Relaxed structures from a DFT study of a vacancy of Se in free-standing monolayer WSe2 (2H) under 2% biaxial compression

They can include metastable forms and reference structures, such as a clean host or a free molecule. Learned potentials proposed many of the starting structures, and made any amorphous part.

A slab (Se71W36, charge +2), relaxed in r2SCAN+rVV10:
107
Lattice="19.3992 0 0 -9.6996 16.8002 0 0 0 19" pbc="T T F"
Se 0 1.865 7.66
Se -8.098 15.861 7.846
Se 8.099 15.86 7.845
Se 3.223 1.89 7.857
Se 6.469 1.875 7.924
Se 9.7 1.871 7.948
Se 12.931 1.875 7.923
Se 16.177 1.89 7.855
Se 1.633 4.65 7.862
Se -1.631 4.65 7.861
Se 4.855 4.667 7.921
Se 14.544 4.667 7.921
Se -3.235 7.464 7.924
Se 0 7.47 7.897
Se 3.236 7.464 7.925
Se -4.855 10.259 7.946
Se -1.622 10.268 7.933
Se 1.623 10.267 7.934
Se 4.855 10.259 7.946
Se 11.318 10.263 7.95
Se -6.473 13.063 7.92
Se -3.231 13.065 7.931
Se 0 13.063 7.935
Se 3.232 13.065 7.931
Se 6.475 13.062 7.92
Se 9.7 13.053 7.917
Se -4.845 15.86 7.9
Se -1.617 15.871 7.931
Se 1.618 15.871 7.931
Se 4.846 15.86 7.901
Se 8.082 4.672 7.952
Se 11.318 4.671 7.952
Se 6.473 7.467 7.953
Se 9.7 7.463 7.961
Se 12.928 7.467 7.952
Se 8.082 10.263 7.95
W 3.203 0.023 9.544
W 16.198 0.023 9.543
W 0 0.123 9.452
W -1.494 2.728 9.471
W 1.493 2.727 9.473
W 0.001 5.567 9.548
W 6.448 0.006 9.609
W 12.951 0.008 9.609
W 4.824 2.794 9.596
W 8.073 2.802 9.635
W 11.326 2.801 9.635
W 14.577 2.794 9.595
W -3.225 5.582 9.599
W 3.225 5.582 9.599
W 6.452 5.595 9.637
W 9.7 5.592 9.649
W 12.948 5.596 9.637
W -4.841 8.384 9.634
W -1.608 8.385 9.61
W 1.608 8.384 9.611
W 4.843 8.384 9.635
W 8.085 8.404 9.648
W 11.315 8.403 9.648
W -6.466 11.214 9.633
W -3.238 11.202 9.628
W 0.001 11.191 9.623
W 3.239 11.203 9.628
W 6.467 11.213 9.633
W 9.701 11.203 9.633
W -8.098 14.025 9.591
W -4.861 14.002 9.608
W -1.617 14.006 9.622
W 1.617 14.005 9.622
W 4.863 14.002 9.607
W 8.099 14.026 9.591
W 0.001 16.794 9.628
Se 3.097 1.869 11.226
Se 16.304 1.869 11.225
Se -1.556 4.551 11.222
Se 1.556 4.551 11.223
Se -8.153 15.981 11.216
Se 8.155 15.981 11.217
Se 6.427 1.864 11.307
Se 9.7 1.862 11.32
Se 12.974 1.865 11.306
Se 4.816 4.643 11.306
Se 14.583 4.642 11.306
Se 8.069 4.661 11.333
Se 11.331 4.661 11.332
Se -3.207 7.433 11.309
Se 0 7.41 11.281
Se 3.208 7.434 11.309
Se 6.458 7.461 11.332
Se 9.7 7.464 11.34
Se 12.943 7.461 11.331
Se -4.849 10.264 11.32
Se -1.617 10.252 11.309
Se 1.618 10.251 11.309
Se 4.849 10.264 11.321
Se 8.081 10.283 11.33
Se 11.319 10.282 11.33
Se -6.489 13.106 11.304
Se -3.244 13.079 11.309
Se 0 13.064 11.312
Se 3.245 13.079 11.309
Se 6.491 13.106 11.304
Se 9.7 13.102 11.299
Se -4.901 15.891 11.273
Se -1.635 15.875 11.31
Se 1.636 15.874 11.31
Se 4.902 15.891 11.272

A slab (Se71W36, charge +1, net moment 1 μB), relaxed in r2SCAN+rVV10:
107
Lattice="19.3992 0 0 -9.6996 16.8002 0 0 0 19" pbc="T T F"
Se 0 1.865 7.662
Se 8.102 15.861 7.849
Se 3.224 1.889 7.857
Se 6.468 1.873 7.925
Se 9.699 1.871 7.947
Se 12.932 1.875 7.924
Se 16.174 1.888 7.853
Se 1.632 4.649 7.859
Se -1.631 4.651 7.856
Se 4.856 4.669 7.921
Se 14.541 4.67 7.92
Se -3.237 7.463 7.924
Se -0.001 7.472 7.898
Se 3.238 7.464 7.925
Se -4.856 10.261 7.946
Se -1.621 10.268 7.932
Se 1.622 10.266 7.933
Se 4.855 10.261 7.946
Se -6.473 13.063 7.922
Se -3.233 13.063 7.932
Se -0.001 13.065 7.935
Se 3.234 13.064 7.931
Se 6.474 13.062 7.922
Se 9.699 13.054 7.919
Se -8.101 15.861 7.851
Se -4.845 15.861 7.899
Se -1.615 15.87 7.932
Se 1.616 15.869 7.931
Se 4.844 15.862 7.901
Se 8.084 4.671 7.952
Se 11.315 4.67 7.952
Se 6.472 7.466 7.952
Se 9.699 7.465 7.961
Se 12.928 7.468 7.952
Se 8.083 10.263 7.951
Se 11.317 10.262 7.951
W 3.203 0.02 9.544
W 16.199 0.02 9.543
W 0 0.128 9.459
W -1.5 2.731 9.466
W 1.495 2.73 9.47
W 0.001 5.565 9.545
W 6.449 0.004 9.608
W 12.948 0.007 9.608
W 4.823 2.798 9.595
W 8.072 2.8 9.633
W 11.326 2.798 9.633
W 14.579 2.797 9.593
W 3.222 5.579 9.596
W 6.455 5.594 9.635
W 9.701 5.595 9.648
W 12.943 5.596 9.634
W 16.177 5.577 9.595
W -4.841 8.388 9.633
W -1.612 8.386 9.608
W 1.61 8.384 9.609
W 4.844 8.388 9.633
W 8.082 8.403 9.648
W 11.316 8.401 9.647
W -6.469 11.212 9.632
W -3.237 11.199 9.626
W 0.001 11.193 9.621
W 3.236 11.202 9.626
W 6.468 11.211 9.633
W 9.701 11.206 9.633
W -8.098 14.023 9.593
W -4.861 14.007 9.607
W -1.619 14.004 9.621
W 1.618 14.002 9.621
W 4.863 14.006 9.607
W 8.098 14.026 9.592
W 0.001 16.798 9.626
Se 3.099 1.87 11.222
Se 16.301 1.869 11.221
Se -1.555 4.551 11.219
Se 1.554 4.55 11.221
Se -8.153 15.979 11.217
Se 8.153 15.981 11.218
Se 6.425 1.863 11.303
Se 9.699 1.863 11.318
Se 12.975 1.865 11.302
Se 4.816 4.645 11.303
Se 14.582 4.645 11.302
Se 8.071 4.66 11.33
Se 11.33 4.659 11.329
Se -3.209 7.431 11.304
Se -0.001 7.41 11.276
Se 3.209 7.432 11.304
Se 6.456 7.46 11.329
Se 9.699 7.465 11.338
Se 12.944 7.461 11.329
Se -4.849 10.266 11.318
Se -1.615 10.251 11.306
Se 1.616 10.25 11.307
Se 4.848 10.266 11.319
Se 8.082 10.282 11.329
Se 11.318 10.28 11.328
Se -6.487 13.105 11.302
Se -3.245 13.077 11.306
Se 0 13.065 11.31
Se 3.246 13.079 11.307
Se 6.489 13.105 11.302
Se 9.699 13.103 11.299
Se -4.9 15.892 11.273
Se -1.633 15.874 11.307
Se 1.634 15.873 11.307
Se 4.9 15.893 11.271

A slab (Se71W36), relaxed in r2SCAN+rVV10:
107
Lattice="19.3992 0 0 -9.6996 16.8002 0 0 0 19" pbc="T T F"
Se 0 1.866 7.663
Se 3.227 1.887 7.855
Se 6.467 1.873 7.925
Se 9.699 1.872 7.945
Se 12.932 1.873 7.925
Se 16.173 1.887 7.855
Se -1.631 4.65 7.854
Se 1.632 4.65 7.854
Se 4.859 4.672 7.92
Se 14.54 4.671 7.92
Se -3.24 7.463 7.925
Se 0 7.473 7.9
Se 3.24 7.463 7.925
Se -4.855 10.263 7.945
Se -1.62 10.267 7.932
Se 1.62 10.267 7.932
Se 4.855 10.263 7.946
Se -6.472 13.062 7.925
Se -3.234 13.063 7.932
Se 0 13.066 7.934
Se 3.234 13.063 7.932
Se 6.472 13.062 7.925
Se 9.7 13.055 7.92
Se -8.105 15.861 7.855
Se -4.844 15.863 7.9
Se -1.615 15.869 7.932
Se 1.614 15.869 7.932
Se 4.844 15.863 7.9
Se 8.105 15.861 7.855
Se 8.086 4.669 7.952
Se 11.313 4.669 7.952
Se 6.471 7.467 7.952
Se 9.7 7.466 7.96
Se 12.928 7.467 7.952
Se 8.084 10.262 7.952
Se 11.315 10.262 7.952
W 3.201 0.018 9.543
W 16.198 0.018 9.543
W 0 0.133 9.464
W -1.501 2.733 9.465
W 1.501 2.733 9.464
W 0 5.563 9.543
W 6.452 0.004 9.607
W 9.7 0.001 9.625
W 12.947 0.004 9.607
W 4.821 2.8 9.593
W 8.073 2.797 9.632
W 11.326 2.797 9.632
W 14.578 2.8 9.593
W -3.22 5.574 9.593
W 3.22 5.574 9.593
W 6.459 5.595 9.633
W 9.7 5.598 9.647
W 12.941 5.595 9.633
W -4.843 8.392 9.632
W -1.614 8.385 9.607
W 1.614 8.385 9.607
W 4.843 8.392 9.632
W 8.082 8.4 9.647
W 11.318 8.4 9.647
W -6.47 11.209 9.632
W -3.235 11.199 9.625
W 0 11.196 9.62
W 3.235 11.199 9.625
W 6.47 11.209 9.632
W 9.7 11.208 9.633
W -8.098 14.024 9.593
W -4.861 14.009 9.607
W -1.62 14.002 9.62
W 1.62 14.002 9.62
W 4.861 14.009 9.607
W 8.098 14.024 9.593
Se 3.101 1.87 11.219
Se 16.298 1.87 11.218
Se -1.554 4.55 11.218
Se 1.553 4.55 11.218
Se -8.152 15.979 11.219
Se 8.152 15.979 11.219
Se 6.424 1.864 11.3
Se 9.7 1.864 11.317
Se 12.975 1.864 11.3
Se 4.818 4.648 11.299
Se 14.581 4.648 11.299
Se 8.072 4.659 11.327
Se 11.327 4.659 11.327
Se -3.21 7.43 11.3
Se 0 7.41 11.271
Se 3.21 7.43 11.3
Se 6.455 7.46 11.327
Se 9.7 7.466 11.337
Se 12.945 7.46 11.327
Se -1.614 10.25 11.305
Se -4.848 10.267 11.317
Se 1.614 10.25 11.305
Se 4.848 10.267 11.318
Se 8.082 10.279 11.327
Se 11.317 10.279 11.327
Se -6.486 13.104 11.3
Se -3.246 13.076 11.305
Se 0 13.066 11.308
Se 3.246 13.076 11.305
Se 6.486 13.104 11.3
Se 9.7 13.103 11.3
Se -4.899 15.894 11.272
Se -1.632 15.872 11.305
Se 1.632 15.872 11.305
Se 4.899 15.895 11.271

A slab (Se71W36), relaxed in HSE06:
107
Lattice="19.3288 0 0 -9.6644 16.7392 0 0 0 19" pbc="T T F"
Se 0 1.859 7.672
Se 3.216 1.881 7.852
Se 6.444 1.867 7.923
Se 9.665 1.866 7.943
Se 12.885 1.867 7.924
Se 16.113 1.881 7.853
Se -1.627 4.633 7.853
Se 1.626 4.633 7.853
Se 4.842 4.655 7.918
Se 8.057 4.653 7.95
Se 14.487 4.655 7.92
Se -3.228 7.436 7.923
Se 0 7.447 7.898
Se 3.228 7.436 7.923
Se 6.448 7.44 7.949
Se -4.838 10.226 7.944
Se -1.614 10.23 7.93
Se 1.614 10.23 7.929
Se 4.838 10.226 7.943
Se 8.055 10.224 7.949
Se 11.274 10.224 7.95
Se -6.449 13.015 7.923
Se -3.223 13.015 7.93
Se 0 13.019 7.932
Se 3.222 13.015 7.93
Se 6.449 13.014 7.923
Se 9.664 13.007 7.918
Se -8.076 15.803 7.852
Se -4.825 15.805 7.897
Se -1.608 15.811 7.929
Se 1.609 15.811 7.93
Se 4.825 15.805 7.898
Se 8.075 15.803 7.852
Se 11.272 4.653 7.95
Se 9.665 7.439 7.959
Se 12.881 7.44 7.95
W 3.19 0.018 9.537
W 16.139 0.017 9.538
W 0 0.126 9.46
W -1.501 2.726 9.461
W 1.501 2.726 9.461
W 0 5.543 9.538
W 6.429 0.004 9.601
W 9.664 0.001 9.619
W 12.9 0.004 9.602
W 4.804 2.791 9.587
W 8.044 2.788 9.626
W 11.285 2.788 9.627
W 14.525 2.79 9.589
W -3.208 5.554 9.588
W 3.208 5.554 9.588
W 6.436 5.575 9.627
W 9.665 5.578 9.641
W 12.893 5.575 9.628
W -4.826 8.361 9.627
W -1.608 8.355 9.601
W 1.608 8.355 9.601
W 4.826 8.361 9.626
W 8.052 8.37 9.641
W 11.277 8.37 9.641
W -6.447 11.169 9.626
W -3.223 11.158 9.619
W 0 11.155 9.614
W 3.223 11.158 9.619
W 6.446 11.168 9.626
W 9.664 11.167 9.627
W -8.069 13.973 9.588
W -4.843 13.958 9.601
W -1.614 13.951 9.614
W 1.614 13.951 9.614
W 4.843 13.958 9.601
W 8.069 13.972 9.587
Se 3.093 1.862 11.21
Se 16.236 1.861 11.211
Se -1.548 4.536 11.211
Se 1.549 4.536 11.211
Se -8.12 15.919 11.21
Se 8.121 15.919 11.21
Se 6.401 1.858 11.29
Se 9.664 1.857 11.308
Se 12.928 1.857 11.291
Se 4.801 4.631 11.29
Se 8.043 4.642 11.318
Se 11.286 4.642 11.318
Se 14.528 4.631 11.291
Se -3.199 7.404 11.291
Se 0 7.384 11.262
Se 3.199 7.403 11.29
Se 6.431 7.433 11.317
Se 9.664 7.439 11.328
Se 12.897 7.433 11.318
Se -4.83 10.23 11.308
Se -1.608 10.213 11.295
Se 1.608 10.213 11.295
Se 4.831 10.23 11.308
Se 8.053 10.242 11.318
Se 11.276 10.242 11.318
Se -3.234 13.029 11.295
Se 0 13.019 11.298
Se 3.234 13.029 11.295
Se -6.463 13.056 11.29
Se 6.462 13.056 11.29
Se 9.664 13.055 11.29
Se -4.88 15.837 11.261
Se -1.626 15.815 11.295
Se 1.626 15.814 11.295
Se 4.881 15.836 11.262

A slab (Se71W36, charge -1, net moment 1 μB), relaxed in r2SCAN+rVV10:
107
Lattice="19.3992 0 0 -9.6996 16.8002 0 0 0 19" pbc="T T F"
Se 0.018 1.854 7.655
Se 3.233 1.887 7.842
Se 1.639 4.688 7.82
Se 8.074 15.835 7.817
Se -8.097 15.853 7.838
Se 6.471 1.873 7.925
Se 12.94 1.873 7.934
Se 16.189 1.887 7.87
Se -1.623 4.64 7.868
Se 4.865 4.675 7.915
Se 14.55 4.666 7.936
Se -3.235 7.458 7.933
Se -0.003 7.486 7.893
Se 3.243 7.475 7.919
Se -1.623 10.273 7.937
Se 1.616 10.274 7.931
Se 4.853 10.264 7.944
Se 9.7 13.047 7.912
Se -6.468 13.058 7.923
Se -3.236 13.066 7.938
Se -0.005 13.07 7.94
Se 3.227 13.064 7.931
Se 6.464 13.053 7.919
Se -4.849 15.867 7.902
Se -1.616 15.871 7.938
Se 1.609 15.871 7.938
Se 4.833 15.862 7.895
Se 9.704 1.873 7.957
Se 8.092 4.669 7.961
Se 11.321 4.667 7.968
Se 6.475 7.468 7.953
Se 9.706 7.462 7.972
Se 12.935 7.462 7.967
Se -4.853 10.26 7.955
Se 8.085 10.257 7.953
Se 11.319 10.256 7.959
W 19.338 0.088 9.43
W 1.498 2.81 9.435
W 3.191 0.023 9.533
W -1.451 2.712 9.486
W 0.017 5.581 9.535
W 6.495 16.796 9.535
W 6.45 0.006 9.609
W 9.697 0.001 9.634
W 12.944 0.001 9.611
W 4.823 2.804 9.581
W 8.072 2.796 9.639
W 11.333 2.794 9.645
W 14.586 2.793 9.602
W -3.208 5.573 9.602
W 3.218 5.584 9.581
W 6.46 5.599 9.634
W 12.949 5.591 9.648
W -4.836 8.39 9.643
W -1.611 8.392 9.61
W 1.614 8.393 9.602
W 4.845 8.395 9.631
W -6.468 11.211 9.637
W -3.235 11.203 9.633
W -0.002 11.2 9.623
W 3.232 11.201 9.624
W 6.468 11.206 9.63
W 9.698 11.205 9.632
W -4.863 14.012 9.608
W -1.623 14.004 9.627
W 1.617 14.003 9.624
W 4.855 14.007 9.602
W 8.09 14.02 9.579
W 11.3 14.02 9.579
W 9.704 5.595 9.659
W 8.083 8.4 9.652
W 11.322 8.398 9.658
Se 3.079 1.894 11.191
Se 16.318 1.853 11.219
Se -1.528 4.548 11.222
Se 1.557 4.576 11.225
Se -8.181 15.983 11.191
Se 8.136 15.962 11.223
Se 6.414 1.867 11.3
Se 9.699 1.864 11.326
Se 12.983 1.858 11.31
Se 4.812 4.649 11.289
Se 14.597 4.639 11.309
Se 8.069 4.659 11.332
Se 11.333 4.656 11.339
Se -3.2 7.429 11.308
Se 0.005 7.417 11.269
Se 3.211 7.434 11.293
Se 6.453 7.461 11.329
Se 9.701 7.466 11.345
Se 12.951 7.459 11.339
Se -4.848 10.27 11.324
Se -1.614 10.254 11.31
Se 1.615 10.252 11.304
Se 4.847 10.269 11.316
Se 8.081 10.281 11.328
Se 11.316 10.283 11.331
Se -6.493 13.111 11.298
Se -3.251 13.082 11.311
Se -0.002 13.068 11.312
Se 3.246 13.076 11.305
Se 6.485 13.103 11.292
Se 9.697 13.107 11.287
Se -4.914 15.904 11.266
Se -1.638 15.875 11.311
Se 1.63 15.871 11.311
Se 4.898 15.889 11.269

A slab (Se71W36, charge -1, net moment 1 μB), relaxed in HSE06:
107
Lattice="19.3288 0 0 -9.6644 16.7392 0 0 0 19" pbc="T T F"
Se 0.018 1.848 7.673
Se 3.223 1.879 7.845
Se 1.633 4.673 7.821
Se -8.067 15.796 7.841
Se 8.043 15.777 7.819
Se 6.447 1.866 7.921
Se 9.668 1.867 7.949
Se 12.894 1.867 7.93
Se 16.131 1.88 7.871
Se -1.617 4.621 7.87
Se 14.497 4.649 7.932
Se 4.846 4.658 7.913
Se -3.224 7.429 7.929
Se 3.231 7.447 7.917
Se 6.45 7.441 7.946
Se -0.003 7.458 7.893
Se -4.836 10.223 7.948
Se -1.618 10.234 7.931
Se 1.61 10.236 7.925
Se 4.835 10.227 7.938
Se 8.055 10.221 7.945
Se -6.446 13.012 7.92
Se -3.225 13.019 7.932
Se -0.005 13.023 7.933
Se 3.215 13.017 7.926
Se 6.44 13.007 7.916
Se 9.664 13.002 7.911
Se -4.834 15.81 7.901
Se -1.612 15.813 7.933
Se 1.604 15.813 7.932
Se 4.815 15.804 7.894
Se 8.062 4.652 7.952
Se 11.28 4.65 7.958
Se 9.67 7.436 7.962
Se 12.888 7.435 7.958
Se 11.277 10.221 7.951
W 19.266 0.079 9.433
W 1.503 2.806 9.436
W 3.181 0.022 9.533
W -1.455 2.705 9.487
W 0.015 5.561 9.533
W 6.469 16.736 9.533
W 6.426 0.006 9.602
W 9.661 0.001 9.623
W 12.896 0.001 9.604
W 4.807 2.794 9.578
W 8.044 2.787 9.628
W 11.29 2.785 9.633
W 14.532 2.784 9.597
W -3.199 5.552 9.597
W 3.207 5.565 9.577
W 6.438 5.579 9.624
W 9.668 5.576 9.645
W 12.9 5.571 9.637
W -4.82 8.359 9.633
W -1.606 8.361 9.603
W 1.608 8.364 9.595
W 4.828 8.366 9.621
W 8.054 8.369 9.639
W 11.28 8.368 9.644
W -6.445 11.169 9.627
W -3.224 11.162 9.623
W -0.002 11.159 9.614
W 3.22 11.16 9.615
W 6.444 11.165 9.621
W 9.662 11.164 9.623
W -4.845 13.961 9.602
W -1.618 13.953 9.617
W 1.61 13.951 9.614
W 4.836 13.955 9.595
W 8.059 13.968 9.576
W 11.259 13.968 9.576
Se 16.253 1.845 11.215
Se 3.075 1.887 11.188
Se -1.524 4.535 11.217
Se 1.553 4.564 11.222
Se -8.15 15.92 11.189
Se 8.101 15.9 11.22
Se 6.394 1.861 11.289
Se 9.663 1.857 11.311
Se 12.933 1.852 11.297
Se 4.798 4.634 11.279
Se 8.041 4.643 11.317
Se 11.289 4.64 11.323
Se 14.539 4.625 11.299
Se -3.191 7.404 11.296
Se 0.004 7.393 11.259
Se 3.201 7.409 11.282
Se 6.431 7.435 11.314
Se 9.665 7.439 11.327
Se 12.901 7.432 11.323
Se -4.831 10.232 11.31
Se -1.608 10.218 11.297
Se 1.608 10.216 11.292
Se 4.829 10.232 11.303
Se 8.052 10.242 11.314
Se 11.274 10.243 11.316
Se -3.239 13.033 11.298
Se -0.002 13.021 11.299
Se 3.232 13.028 11.292
Se -6.469 13.06 11.288
Se 6.46 13.052 11.282
Se 9.661 13.056 11.278
Se -4.893 15.844 11.258
Se -1.631 15.817 11.298
Se 1.622 15.813 11.298
Se 4.876 15.829 11.259

A slab (Se71W36, charge -2), relaxed in r2SCAN+rVV10:
107
Lattice="19.3992 0 0 -9.6996 16.8002 0 0 0 19" pbc="T T F"
Se 0.033 1.864 7.651
Se 3.258 1.891 7.828
Se 1.654 4.707 7.805
Se 8.063 15.831 7.83
Se 6.48 1.874 7.919
Se 12.941 1.868 7.936
Se 16.173 1.871 7.874
Se -1.614 4.613 7.897
Se 4.879 4.684 7.904
Se -3.228 7.454 7.937
Se -0.006 7.479 7.895
Se 3.248 7.481 7.917
Se -1.626 10.27 7.942
Se 1.614 10.271 7.933
Se -6.474 13.069 7.933
Se -3.24 13.063 7.943
Se -0.009 13.066 7.941
Se 3.223 13.059 7.935
Se 6.465 13.057 7.929
Se 9.7 13.06 7.934
Se -8.128 15.878 7.88
Se -4.856 15.866 7.903
Se -1.619 15.868 7.937
Se 1.603 15.866 7.938
Se 4.819 15.851 7.891
Se 9.707 1.874 7.957
Se 8.102 4.673 7.959
Se 11.33 4.667 7.972
Se 14.563 4.66 7.951
Se 6.483 7.475 7.954
Se 9.713 7.468 7.978
Se 12.942 7.461 7.978
Se -4.854 10.261 7.966
Se 4.858 10.266 7.951
Se 8.09 10.265 7.962
Se 11.321 10.264 7.973
W 1.544 2.823 9.403
W 3.206 0.048 9.535
W 19.248 0.136 9.466
W -1.47 2.607 9.512
W 0.048 5.577 9.534
W 6.465 16.773 9.546
W 6.449 0.006 9.608
W 9.693 -0.001 9.633
W 4.837 2.811 9.573
W 8.075 2.798 9.637
W 11.334 2.791 9.647
W 14.583 2.777 9.612
W -3.199 5.576 9.61
W 3.23 5.59 9.573
W 6.47 5.603 9.631
W -1.61 8.391 9.617
W 1.612 8.391 9.603
W 4.848 8.395 9.633
W -6.465 11.22 9.649
W -3.234 11.203 9.64
W -0.004 11.197 9.627
W 3.23 11.197 9.628
W 6.469 11.209 9.64
W 9.698 11.212 9.647
W -8.097 14.026 9.597
W -4.863 14.014 9.617
W -1.626 14.004 9.629
W 1.611 13.999 9.625
W 4.846 14.004 9.609
W 8.08 14.025 9.598
W 3.237 16.794 9.614
W 9.71 5.597 9.66
W 12.956 5.586 9.656
W -4.826 8.389 9.653
W 8.088 8.403 9.656
W 11.327 8.401 9.666
Se 3.091 1.911 11.188
Se -1.515 4.511 11.207
Se 1.578 4.567 11.221
Se -8.201 16.015 11.183
Se 16.291 1.819 11.256
Se 6.417 1.869 11.299
Se 9.697 1.863 11.324
Se 12.976 1.851 11.317
Se 14.61 4.632 11.313
Se 4.823 4.654 11.282
Se 8.074 4.66 11.331
Se 11.336 4.653 11.342
Se -3.191 7.426 11.322
Se 0.01 7.406 11.272
Se 3.213 7.432 11.294
Se 6.457 7.462 11.33
Se 9.704 7.466 11.349
Se 12.957 7.457 11.344
Se 1.612 10.246 11.307
Se -4.845 10.27 11.333
Se -1.612 10.253 11.318
Se 4.846 10.266 11.319
Se 8.081 10.282 11.337
Se 11.32 10.285 11.34
Se -6.49 13.12 11.315
Se -3.25 13.083 11.318
Se -0.006 13.066 11.314
Se 3.237 13.071 11.308
Se 6.475 13.101 11.306
Se 9.697 13.116 11.302
Se -4.915 15.912 11.269
Se -1.642 15.876 11.312
Se 1.62 15.867 11.313
Se 4.876 15.877 11.283
Se 8.097 15.96 11.267

A slab (Se71W36, charge -2, net moment 2 μB), relaxed in r2SCAN+rVV10:
107
Lattice="19.3992 0 0 -9.6996 16.8002 0 0 0 19" pbc="T T F"
Se 0 1.866 7.673
Se 3.243 1.88 7.828
Se 16.158 1.88 7.828
Se -1.633 4.668 7.827
Se 1.633 4.667 7.829
Se -8.09 15.852 7.829
Se 8.09 15.851 7.827
Se 6.469 1.869 7.915
Se 9.7 1.871 7.941
Se 12.931 1.869 7.914
Se 4.857 4.67 7.911
Se 8.085 4.668 7.945
Se 11.314 4.668 7.945
Se 14.543 4.67 7.911
Se -3.237 7.467 7.914
Se 0 7.473 7.895
Se 3.237 7.467 7.914
Se 6.47 7.467 7.945
Se 12.93 7.467 7.945
Se -4.854 10.264 7.941
Se -1.619 10.271 7.922
Se 1.619 10.271 7.922
Se 4.854 10.264 7.941
Se 8.084 10.263 7.945
Se 11.316 10.263 7.945
Se -6.468 13.063 7.914
Se -3.23 13.062 7.922
Se 0 13.066 7.93
Se 3.23 13.062 7.922
Se 6.468 13.062 7.914
Se 9.7 13.059 7.911
Se -4.845 15.863 7.895
Se -1.611 15.867 7.922
Se 1.611 15.866 7.922
Se 4.844 15.863 7.895
Se 9.7 7.466 7.956
W -0.003 0.096 9.447
W 1.535 2.75 9.447
W -1.532 2.753 9.446
W 3.198 0.022 9.528
W 16.203 0.019 9.527
W -0.001 5.558 9.527
W 6.461 -0.001 9.598
W 12.938 0 9.598
W 4.821 2.792 9.578
W 8.072 2.796 9.625
W 11.328 2.796 9.624
W 14.578 2.792 9.577
W -3.212 5.578 9.577
W 3.213 5.578 9.578
W 6.459 5.595 9.625
W 9.7 5.595 9.64
W 12.941 5.595 9.624
W -4.841 8.391 9.624
W -1.614 8.395 9.598
W 1.614 8.395 9.598
W 4.841 8.391 9.625
W 8.08 8.402 9.64
W 11.32 8.402 9.64
W -6.469 11.212 9.625
W -3.23 11.202 9.619
W 0 11.194 9.614
W 3.23 11.202 9.619
W 6.469 11.211 9.625
W 9.7 11.209 9.624
W -8.091 14.028 9.578
W -4.852 14.004 9.598
W -1.621 14.003 9.614
W 1.621 14.002 9.614
W 4.852 14.004 9.598
W 8.091 14.028 9.578
W 0 16.796 9.619
Se 3.103 1.871 11.216
Se 16.297 1.872 11.213
Se 1.556 4.55 11.214
Se -1.556 4.551 11.215
Se -8.154 15.977 11.214
Se 8.152 15.976 11.216
Se 6.421 1.861 11.291
Se 9.7 1.863 11.308
Se 12.979 1.862 11.29
Se 4.81 4.644 11.281
Se 14.589 4.643 11.28
Se 8.07 4.658 11.319
Se 11.33 4.658 11.318
Se -3.206 7.429 11.29
Se 0 7.405 11.253
Se 3.206 7.429 11.29
Se 6.453 7.459 11.319
Se 9.7 7.466 11.327
Se 12.947 7.459 11.318
Se -4.847 10.268 11.308
Se -1.613 10.252 11.301
Se 1.613 10.252 11.301
Se 4.847 10.268 11.308
Se 8.082 10.282 11.319
Se 11.317 10.282 11.318
Se -6.485 13.109 11.29
Se -3.244 13.076 11.301
Se 0 13.066 11.299
Se 3.244 13.076 11.301
Se 6.485 13.108 11.29
Se 9.7 13.112 11.281
Se -4.903 15.897 11.253
Se -1.631 15.871 11.301
Se 1.631 15.871 11.301
Se 4.902 15.897 11.253

A slab (Se71W36, charge -2), relaxed in HSE06:
107
Lattice="19.3288 0 0 -9.6644 16.7392 0 0 0 19" pbc="T T F"
Se 0.034 1.84 7.66
Se 1.646 4.703 7.805
Se 8.024 15.751 7.804
Se 3.215 1.892 7.858
Se 6.446 1.868 7.927
Se 12.901 1.863 7.94
Se 16.147 1.874 7.897
Se -1.604 4.609 7.895
Se 4.853 4.663 7.919
Se -3.217 7.425 7.94
Se -0.005 7.468 7.892
Se 3.235 7.455 7.923
Se -1.621 10.239 7.94
Se 1.608 10.241 7.931
Se 4.836 10.227 7.948
Se -6.448 13.012 7.927
Se -3.231 13.021 7.941
Se -0.011 13.025 7.941
Se 3.21 13.016 7.931
Se 6.436 13 7.923
Se 9.663 12.994 7.918
Se -8.086 15.799 7.858
Se -4.845 15.816 7.907
Se -1.617 15.816 7.941
Se 1.597 15.813 7.94
Se 4.805 15.799 7.892
Se 9.671 1.868 7.963
Se 11.291 4.646 7.976
Se 14.515 4.638 7.956
Se 8.067 4.652 7.965
Se 6.455 7.442 7.956
Se 9.676 7.432 7.978
Se 12.896 7.427 7.976
Se -4.836 10.22 7.962
Se 8.057 10.217 7.956
Se 11.28 10.216 7.965
W 19.195 0.074 9.424
W 1.48 2.867 9.425
W 3.171 0.029 9.536
W -1.395 2.669 9.524
W 0.045 5.581 9.534
W 6.465 16.697 9.534
W 6.42 0.008 9.609
W 9.657 0 9.633
W 4.812 2.801 9.581
W 8.042 2.785 9.639
W 11.296 2.779 9.647
W 14.537 2.768 9.612
W -3.182 5.555 9.612
W 3.21 5.573 9.582
W 6.441 5.582 9.634
W -4.812 8.357 9.647
W -1.605 8.367 9.612
W 1.606 8.37 9.6
W 4.83 8.367 9.631
W -6.445 11.171 9.639
W -3.225 11.165 9.633
W -0.004 11.162 9.621
W 3.218 11.161 9.622
W 6.444 11.162 9.631
W 9.661 11.159 9.634
W -4.851 13.965 9.609
W -1.623 13.956 9.625
W 1.606 13.951 9.621
W 4.829 13.952 9.6
W 8.053 13.962 9.581
W 11.255 13.961 9.58
W 3.226 16.735 9.612
W 9.675 5.572 9.659
W 12.912 5.564 9.655
W 8.057 8.367 9.651
W 11.287 8.364 9.659
Se 16.268 1.819 11.226
Se 3.053 1.909 11.172
Se -1.495 4.532 11.228
Se 1.557 4.584 11.245
Se -8.182 15.93 11.171
Se 8.084 15.887 11.246
Se 12.936 1.842 11.313
Se 6.388 1.861 11.298
Se 9.663 1.855 11.321
Se 4.799 4.636 11.284
Se 8.043 4.641 11.328
Se 11.297 4.634 11.337
Se 14.56 4.613 11.311
Se -3.181 7.405 11.313
Se 0.009 7.399 11.268
Se 3.2 7.414 11.289
Se 6.432 7.436 11.325
Se 9.669 7.437 11.34
Se 12.91 7.428 11.337
Se -4.829 10.233 11.321
Se -1.609 10.223 11.307
Se 1.607 10.219 11.298
Se 4.827 10.232 11.311
Se 8.051 10.24 11.325
Se 11.277 10.243 11.327
Se -3.244 13.039 11.307
Se -0.007 13.023 11.306
Se 3.228 13.028 11.298
Se -6.472 13.066 11.298
Se 6.454 13.05 11.289
Se 9.659 13.055 11.284
Se -1.639 15.819 11.307
Se 1.617 15.81 11.307
Se 4.872 15.821 11.268
Se -4.908 15.852 11.263
